Relaxed point defects in KBiO2 (C2/c)

Each is one defect in a periodic cell, named by the atoms that it adds and removes. Nearby atoms may have rearranged, and its site needn't be the most stable one. Unless it was free, the lattice is the bulk crystal's, which may come from another functional.

One K vacancy (Bi24K23O48, charge -1), relaxed in r2SCAN:
95
Lattice="1.0435 -7.9589 9.7773 1.0435 7.9589 9.7773 -12.3042 0 -4.8567" pbc="T T T"
O -11.576 -0.507 -3.787
O -5.412 0.501 -1.35
K -10.944 -1.036 -1.19
Bi -7.009 -0.858 -1.201
O -8.607 0.5 -1.058
O -11.069 -4.474 1.107
O -7.132 -0.542 1.112
Bi -0.864 0.866 1.22
K -4.81 1.026 1.239
O -11.025 3.461 1.161
K -8.751 -2.922 1.272
Bi -8.746 0.807 1.273
O -10.337 -0.548 1.422
O -2.453 -0.509 1.37
O -4.91 -3.433 3.532
O -0.961 0.537 3.53
O -4.88 4.507 3.529
O -8.827 0.506 3.56
K -2.466 3.049 3.577
Bi -6.499 -4.804 3.691
K -6.507 -1.043 3.706
Bi -2.559 -0.821 3.677
K -10.399 2.937 3.71
Bi -6.48 3.157 3.677
K -10.52 -4.903 3.789
O -8.101 -3.455 3.841
Bi -10.458 -0.831 3.803
O -4.15 0.544 3.825
O -8.072 4.526 3.834
O -6.576 -4.479 5.985
O -2.664 -0.507 5.992
O -10.477 -0.32 6.004
O -6.58 3.492 5.991
K -8.169 -6.944 6.125
Bi -0.371 -3.108 6.089
K -4.267 -2.912 6.124
Bi -4.248 0.868 6.129
K -8.159 1.095 6.131
K -0.334 1.055 6.127
Bi -0.311 4.832 6.128
Bi -8.177 4.854 6.137
K -4.23 5.035 6.098
O -1.959 -4.48 6.208
Bi -8.223 -3.175 6.159
O -9.691 -4.648 6.322
O -5.849 -0.494 6.269
O -9.769 3.491 6.277
O -1.918 3.468 6.261
O -0.493 -3.4 8.353
O -4.378 0.535 8.434
O -8.294 4.522 8.443
O -0.445 4.495 8.449
Bi -2.031 -4.809 8.544
O -8.286 -3.479 8.46
K -9.953 -1.075 8.512
K -2.037 6.922 8.549
K -5.965 -5.047 8.573
Bi -9.895 -4.835 8.605
K -2.001 -1.057 8.63
Bi -5.972 -0.829 8.572
K -5.97 2.954 8.572
Bi -2.046 3.147 8.564
Bi -9.892 3.152 8.585
O -3.65 -3.464 8.689
O -7.57 0.531 8.705
O 0.275 0.569 8.713
O -3.644 4.517 8.7
O -2.245 -4.626 10.824
O -6.1 -0.491 10.872
O -2.172 3.495 10.87
Bi -3.721 -3.162 10.989
K -7.677 -2.912 11.022
Bi -7.703 0.868 11.007
Bi 0.178 0.976 11
K -3.789 1.097 11.014
Bi -3.767 4.856 11.004
K 0.185 5.046 10.998
O -9.287 -0.506 11.147
O -1.477 -0.312 11.143
O -5.364 -4.472 11.161
O -5.363 3.492 11.154
Bi -1.489 -0.823 13.345
O -7.792 0.548 13.311
O 0.085 0.576 13.287
K -5.44 -1.041 13.44
K -1.542 2.945 13.437
Bi -9.382 -0.818 13.462
O 0.813 4.501 13.548
O 0.862 -3.435 13.646
O -3.12 0.512 13.587
O -1.607 -0.541 15.719
Bi -3.201 0.813 15.874
K 0.696 1.067 15.87
O -4.806 -0.544 16.039
O 1.324 0.541 18.466
